Relaxed structures: P63/mmc Ti2AlN(0001) on R-3m As(0001)

7 cells of Ti2AlN(0001) on 4 of As(0001), with [1-540] along [1-210]; the film is strained by −4.3% and −4.3% in the plane and +2.6% along its normal. The learned potential PET-MAD placed the film on the substrate, for up to three pairs of terminations. DFT then relaxed up to 6 Å on each side of the interface, with the rest of the substrate held and the rest of the film rigid, and the same atoms of each slab alone.

The interface (14 Al, 32 As, 14 N and 28 Ti atoms), relaxed in r2SCAN+rVV10:
88
Lattice="7.5307 0 0 -3.7654 6.5218 0 0 0 40.32" pbc="T T F"
As 0.005 0.003 7.382
As 3.77 0.003 7.382
As -1.878 3.264 7.382
As 1.887 3.264 7.382
As 1.887 1.09 8.675
As 5.652 1.09 8.675
As 0.004 4.351 8.675
As 3.769 4.351 8.675
As 0.001 2.174 10.973
As 3.766 2.174 10.973
As -1.882 5.435 10.973
As 1.883 5.435 10.973
As 0 0 12.253
As 3.765 0 12.253
As -1.883 3.261 12.253
As 1.883 3.261 12.253
As 1.883 1.087 14.545
As 5.648 1.087 14.545
As 0 4.348 14.545
As 3.765 4.348 14.545
As -0.001 2.176 15.768
As 3.86 2.233 15.892
As 1.884 5.318 15.899
As -1.991 5.494 15.905
As 5.589 3.266 17.845
As 3.775 6.5 17.801
As 1.921 3.31 17.882
As 3.751 0.007 18.07
As 3.775 4.39 19.155
As 1.773 0.743 19.379
As 5.395 1.323 19.384
As 0.289 4.425 19.366
Ti -0.019 6.511 21.311
Ti 6.464 0.907 21.528
Ti 1.594 1.887 21.523
Ti 4.296 2.796 21.473
Ti -0.58 3.7 21.528
Ti 2.14 4.634 21.46
Ti -2.724 5.58 21.464
N 3.218 1.534 22.647
N -1.09 5.28 22.648
N 1.585 6.197 22.647
N 0.543 0.61 22.704
N 5.888 2.456 22.707
N 1.049 3.426 22.705
N 3.747 4.338 22.678
Ti 2.15 0.295 23.865
Ti 4.813 1.22 23.868
Ti -0.016 2.162 23.906
Ti 2.679 3.096 23.883
Ti -2.173 4.031 23.884
Ti 0.519 4.974 23.865
Ti 3.21 5.884 23.883
Al 6.437 0.922 26.159
Al 1.596 1.854 26.159
Al 4.286 2.786 26.159
Al -0.555 3.717 26.159
Al 2.134 4.649 26.159
Al -2.707 5.581 26.159
Al -0.017 6.512 26.159
Ti 2.134 0.297 28.407
Ti 4.824 1.229 28.407
Ti -0.018 2.16 28.407
Ti 2.672 3.092 28.407
Ti -2.169 4.024 28.407
Ti 0.52 4.955 28.407
Ti 3.21 5.887 28.407
N 0.52 0.607 29.612
N 3.21 1.539 29.612
N 5.9 2.471 29.612
N 1.058 3.402 29.612
N 3.748 4.334 29.612
N -1.093 5.266 29.612
N 1.596 6.197 29.612
Ti 6.439 0.916 30.818
Ti 1.598 1.848 30.818
Ti 4.288 2.779 30.818
Ti -0.553 3.711 30.818
Ti 2.136 4.643 30.818
Ti -2.705 5.574 30.818
Ti -0.015 6.506 30.818
Al 2.137 0.291 33.077
Al 4.827 1.222 33.077
Al -0.015 2.154 33.077
Al 2.675 3.086 33.077
Al -2.166 4.018 33.077
Al 0.523 4.949 33.077
Al 3.213 5.881 33.077

The strained slab of P63/mmc Ti2AlN(0001) alone (14 Al, 14 N and 28 Ti atoms), relaxed in r2SCAN+rVV10:
56
Lattice="7.5307 0 0 -3.7654 6.5218 0 0 0 25.6" pbc="T T F"
Ti 6.46 0.923 7.007
Ti 1.619 1.855 7.007
Ti 4.309 2.787 7.007
Ti -0.533 3.718 7.007
Ti 2.157 4.65 7.007
Ti -2.684 5.582 7.007
Ti 0.005 6.513 7.007
N 0.543 0.613 8.191
N 3.233 1.544 8.191
N 5.923 2.476 8.191
N 1.081 3.408 8.191
N 3.771 4.34 8.191
N -1.07 5.271 8.191
N 1.619 6.203 8.191
Ti 2.158 0.303 9.394
Ti 4.847 1.234 9.394
Ti 0.006 2.166 9.394
Ti 2.695 3.098 9.394
Ti -2.146 4.029 9.394
Ti 0.544 4.961 9.394
Ti 3.233 5.893 9.394
Al 6.46 0.927 11.676
Al 1.618 1.859 11.676
Al 4.308 2.79 11.676
Al -0.533 3.722 11.676
Al 2.156 4.654 11.676
Al -2.685 5.585 11.676
Al 0.005 6.517 11.676
Ti 2.156 0.302 13.925
Ti 4.846 1.233 13.925
Ti 0.005 2.165 13.925
Ti 2.694 3.097 13.925
Ti -2.147 4.028 13.925
Ti 0.543 4.96 13.925
Ti 3.232 5.892 13.925
N 0.543 0.612 15.129
N 3.232 1.544 15.129
N 5.922 2.475 15.129
N 1.081 3.407 15.129
N 3.77 4.339 15.129
N -1.071 5.27 15.129
N 1.618 6.202 15.129
Ti 6.462 0.92 16.335
Ti 1.621 1.852 16.335
Ti 4.31 2.784 16.335
Ti -0.531 3.716 16.335
Ti 2.158 4.647 16.335
Ti -2.683 5.579 16.335
Ti 0.007 6.511 16.335
Al 2.159 0.295 18.594
Al 4.849 1.227 18.594
Al 0.008 2.159 18.594
Al 2.697 3.09 18.594
Al -2.144 4.022 18.594
Al 0.546 4.954 18.594
Al 3.235 5.885 18.594
